Relaxed structures from a DFT study of N on O's site next to interstitial H in ZrO2 (P21/c); on the O site with 3 Zr at a mean 2.09 Å

They can include metastable forms, forms that only their symmetry keeps from distorting, and reference structures, such as a clean host or a free molecule. Many lattices were held, and may come from another functional. Learned potentials proposed many of the starting structures, and made any amorphous part.

A supercell with the defect (1 H, 1 N, 95 O and 48 Zr atoms, charge +1, net moment 1 μB), relaxed in HSE06:
145
Lattice="-4.2917 -10.4497 -5.2508 4.2917 -10.4497 5.2508 -11.1685 5.2249 5.2802" pbc="T T T"
Zr -3.378 -10.227 -3.727
O -4.944 -9.114 -2.748
O -4.506 -11.803 -2.497
O -4.499 -6.573 -2.493
O -2.612 -14.78 -1.835
O -7.768 -9.532 -1.84
O -2.608 -9.546 -1.845
O -2.623 -4.325 -1.816
Zr -6.07 -10.667 -1.517
Zr -6.069 -5.451 -1.528
Zr -3.794 -13.287 -1.098
Zr -8.972 -8.054 -1.09
Zr -3.81 -8.071 -1.103
O -2.095 -17.402 -0.788
O -2.104 -12.157 -0.78
O -12.421 -6.913 -0.76
O -7.26 -6.938 -0.773
O -2.113 -6.932 -0.776
O -7.31 -12.105 -0.748
O -0.219 -19.633 -0.126
O -5.359 -14.432 -0.131
O -0.228 -14.406 -0.118
O -10.536 -9.172 -0.103
O -5.378 -9.183 -0.116
O -0.228 -9.178 -0.131
O -10.528 -3.951 -0.11
O -5.377 -3.973 -0.104
O -0.222 -3.945 -0.133
O -4.944 -11.734 0.135
O -10.076 -6.492 0.143
O -4.926 -6.502 0.129
O -3.041 -13.964 0.796
O -3.042 -8.75 0.785
O -8.197 -8.749 0.801
O -13.343 -3.529 0.802
O -8.192 -3.519 0.8
O -3.048 -3.539 0.855
Zr -1.329 -18.07 1.107
Zr -6.5 -12.833 1.108
Zr -1.338 -12.845 1.112
Zr -11.642 -7.606 1.123
Zr -6.502 -7.628 1.112
Zr -1.336 -7.633 1.087
Zr -11.648 -2.389 1.124
Zr -6.507 -2.382 1.113
Zr -1.324 -2.393 1.099
Zr 0.908 -15.453 1.533
Zr -4.239 -15.45 1.536
Zr -4.244 -10.232 1.535
Zr 0.906 -10.24 1.521
Zr -4.274 -5.053 1.493
Zr -9.399 -5.002 1.54
Zr 0.926 -4.993 1.504
Zr -4.245 0.222 1.538
Zr -9.405 -10.217 1.563
O -2.538 -16.582 1.842
O -7.708 -0.893 1.849
O -7.722 -11.391 1.876
O -2.542 -11.356 1.85
O -12.848 -6.135 1.872
O -7.679 -6.125 1.857
O -2.544 -6.146 1.877
O -2.552 -0.927 1.86
O -5.811 -14.324 2.502
O -0.659 -14.335 2.515
O -10.965 -9.103 2.532
O -5.808 -9.097 2.515
O -0.654 -9.126 2.504
O -10.958 -3.882 2.522
O -5.763 -3.876 2.545
O -0.632 -3.898 2.494
O -5.818 1.355 2.517
O -0.158 -6.609 2.733
O -5.36 -17.008 2.759
O -10.521 -11.792 2.784
O -5.364 -11.784 2.761
O -0.204 -11.803 2.762
O -10.506 -6.564 2.773
O -5.333 -6.541 2.765
O -10.511 -1.338 2.768
O -5.399 -1.305 2.767
O -3.478 -14.771 3.418
O -8.608 -14.733 3.39
O 1.686 -9.572 3.411
O -8.627 -9.54 3.429
O -3.47 -9.536 3.42
O -8.625 -4.316 3.432
N -3.274 -4.099 3.423
O -8.643 0.923 3.418
H -2.625 -3.317 3.556
Zr -6.924 -15.889 3.739
Zr -6.928 -10.676 3.748
Zr -1.77 -10.673 3.735
Zr -1.637 -5.555 3.737
Zr -6.938 -5.452 3.747
Zr -6.967 -0.181 3.741
Zr -12.076 -10.672 3.767
Zr -12.074 -5.449 3.752
Zr -12.078 -0.22 3.755
Zr -9.83 -13.281 4.176
Zr -4.68 -13.282 4.159
Zr 0.472 -13.285 4.166
Zr -9.836 -8.06 4.179
Zr -4.67 -8.057 4.163
Zr 0.511 -8.103 4.161
Zr -9.833 -2.828 4.166
Zr -4.84 -2.728 4.203
Zr -9.835 2.407 4.17
O -2.97 -12.161 4.48
O 2.182 -12.174 4.477
O -8.132 -12.146 4.502
O -8.126 -6.937 4.483
O -2.969 -6.894 4.483
O -8.122 -1.707 4.485
O -6.237 -9.175 5.139
O -1.082 -9.19 5.138
O -6.283 -3.939 5.156
O -10.94 -11.72 5.414
O -5.792 -11.719 5.388
O -0.637 -11.733 5.395
O -10.941 -6.498 5.406
O -5.792 -6.486 5.387
O -0.6 -6.53 5.385
O -10.944 -1.264 5.394
O -5.814 -1.259 5.414
O -10.94 3.955 5.4
O -3.881 -3.582 5.936
O 1.266 -8.766 6.038
O -3.904 -8.736 6.041
O -9.062 -8.744 6.065
O -9.081 -3.507 6.073
O -9.051 1.711 6.051
Zr -7.358 -7.617 6.372
Zr -2.204 -7.614 6.371
Zr -7.391 -2.393 6.403
Zr -5.121 -10.223 6.78
Zr -5.106 -5.007 6.789
O -8.559 -11.356 7.127
O -8.551 -6.132 7.116
O -3.41 -6.14 7.114
O -8.552 -0.891 7.117
O -6.68 -9.104 7.769
O -6.672 -3.886 7.779
O -6.215 -6.562 8.02
Zr -7.779 -5.454 9.004
